Relaxed structures: LaAl0.5Ga0.5O3/NaTaO3 on NaTaO3(001)

Each layer is strained to the substrate's lattice, and an alloy is one ordered cell. In a superlattice, the layers' middles were held while the interfaces relaxed.

Bulk LaAl0.5Ga0.5O3, strained in its (001) plane, started from a⁻a⁻c⁻ tilts (LaAl0.5Ga0.5O3), relaxed in r2SCAN:
{"group": "P-1", "cell": {"a": 5.432, "b": 5.432, "c": 5.435, "alpha": 91.19, "beta": 119.31, "gamma": 119.29}, "sites": [["Al", "1a", 0, 0, 0], ["Ga", "1g", 0, 0.5, 0.5], ["La", "2i", 0.4972, 0.7499, 0.2471], ["O", "2i", 0.0011, 0.2771, 0.7864], ["O", "2i", 0.0598, 0.2457, 0.3054], ["O", "2i", 0.4907, 0.214, 0.2141]]}

Bulk NaTaO3, strained in its (001) plane, started from a⁻a⁻c⁻ tilts (NaTaO3), relaxed in r2SCAN:
{"group": "C2/c", "cell": {"a": 9.507, "b": 5.49, "c": 5.49, "beta": 124.65}, "sites": [["Na", "4e", 0, 0.2545, 0.25], ["O", "4e", 0, 0.307, 0.75], ["O", "8f", 0.2221, 0.0405, 0.263], ["Ta", "4c", 0.25, 0.25, 0]]}

A superlattice of the two layers (6 Al, 5 Ga, 11 La, 13 Na, 72 O and 13 Ta atoms), relaxed in r2SCAN:
120
Lattice="5.49 0 0 0 5.49 0 0.0171 0 46.1865" pbc="T T T"
O 4.11 1.34 0.298
O 4.147 4.114 0.291
O 2.445 2.748 1.941
La 5.47 2.739 1.918
O 0.314 5.489 1.868
La 2.738 5.487 1.917
O 4.092 1.403 3.575
O 4.081 4.095 3.576
Al 2.748 2.744 3.822
Ga 5.486 5.487 3.799
O 1.406 1.392 4.033
O 1.394 4.084 4.035
O 5.169 0.001 5.734
La 0.018 2.742 5.714
O 3.072 2.744 5.676
La 2.734 5.487 5.711
O 1.351 1.349 7.366
O 1.352 4.142 7.366
Al 0.006 0 7.604
Ga 2.751 2.745 7.604
O 4.15 1.348 7.842
O 4.151 4.141 7.842
O 0.335 0 9.472
La 2.768 0 9.506
O 2.425 2.745 9.538
La 5.482 2.745 9.504
O 4.099 1.396 11.168
O 4.101 4.093 11.168
Ga 0.009 0 11.406
Al 2.754 2.745 11.406
O 1.408 1.397 11.644
O 1.409 4.094 11.644
La 2.741 0 13.306
O 5.174 0 13.34
La 0.026 2.745 13.308
O 3.083 2.745 13.274
O 1.351 1.353 14.968
O 1.355 4.138 14.956
Ga 2.764 2.744 15.202
Al 0.009 5.487 15.201
O 4.15 1.339 15.436
O 4.154 4.143 15.427
La 0.017 2.744 17.061
O 2.461 2.76 17.124
O 0.333 5.473 17.057
La 2.781 5.483 17.153
O 4.141 1.428 18.767
O 4.138 4.059 18.797
Ga 0.031 0.006 18.984
Al 2.752 2.736 18.988
O 1.383 1.424 19.167
O 1.396 4.071 19.196
Na 2.757 0.01 20.657
La 0.022 2.77 20.664
O 3.032 2.667 20.93
O 5.176 0.012 20.959
O 1.586 4.315 22.572
O 1.106 1.626 22.657
Ta 2.76 2.713 22.856
Ta 5.494 5.465 22.863
O 4.393 3.827 23.052
O 3.88 1.123 23.151
O 0.377 0.042 24.81
Na 0.009 2.603 24.837
O 2.407 2.86 24.806
Na 2.751 5.35 24.85
O 3.921 1.163 26.475
O 4.349 3.904 26.492
Ta 2.762 2.747 26.752
Ta 0.012 5.486 26.755
O 1.174 1.585 26.993
O 1.603 4.331 27.028
Na 2.746 0.133 28.704
O 3.132 2.664 28.687
Na 0.033 2.872 28.697
O 5.132 5.422 28.689
O 1.179 1.581 30.366
O 1.6 4.326 30.366
Ta 0.017 0 30.632
Ta 2.762 2.745 30.632
O 3.924 1.164 30.899
O 4.345 3.909 30.899
O 0.386 0.074 32.577
Na 5.492 2.617 32.577
O 2.394 2.819 32.577
Na 2.778 5.362 32.577
O 3.924 1.164 34.255
O 4.345 3.909 34.255
Ta 0.017 0 34.521
Ta 2.762 2.745 34.521
O 1.179 1.581 34.787
O 1.6 4.326 34.787
Na 2.747 0.128 36.465
O 3.131 2.671 36.465
Na 0.033 2.873 36.465
O 5.139 5.416 36.465
O 1.176 1.586 38.141
O 1.598 4.329 38.141
Ta 2.758 2.751 38.381
Ta 0.016 0.005 38.452
O 3.914 1.172 38.676
O 4.336 3.909 38.677
O 2.372 2.829 40.339
O 0.367 0.081 40.364
Na 5.475 2.616 40.36
Na 2.764 5.381 40.355
O 3.913 1.178 42.042
O 4.33 3.922 42.044
Ta 2.741 2.754 42.225
Ta 5.486 0.007 42.396
O 1.178 1.597 42.562
O 1.595 4.33 42.563
Na 2.736 0.084 44.242
O 3.136 2.7 44.215
Na 0.025 2.854 44.242
O 5.177 5.456 44.282
O 1.346 1.381 46.033
O 1.394 4.161 46.026
Al 5.491 0.005 46.123
Ta 2.728 2.749 46.057
